Relaxed crystal structures

Hf2MoC3 (P-3m1), relaxed in r2SCAN:
{"group": "P-3m1", "cell": {"a": 3.212, "c": 7.838}, "sites": [["Hf", "2d", "1/3", "2/3", 0.3266], ["Mo", "1a", 0, 0, 0], ["C", "1b", 0, 0, 0.5], ["C", "2d", "1/3", "2/3", 0.8436]]}
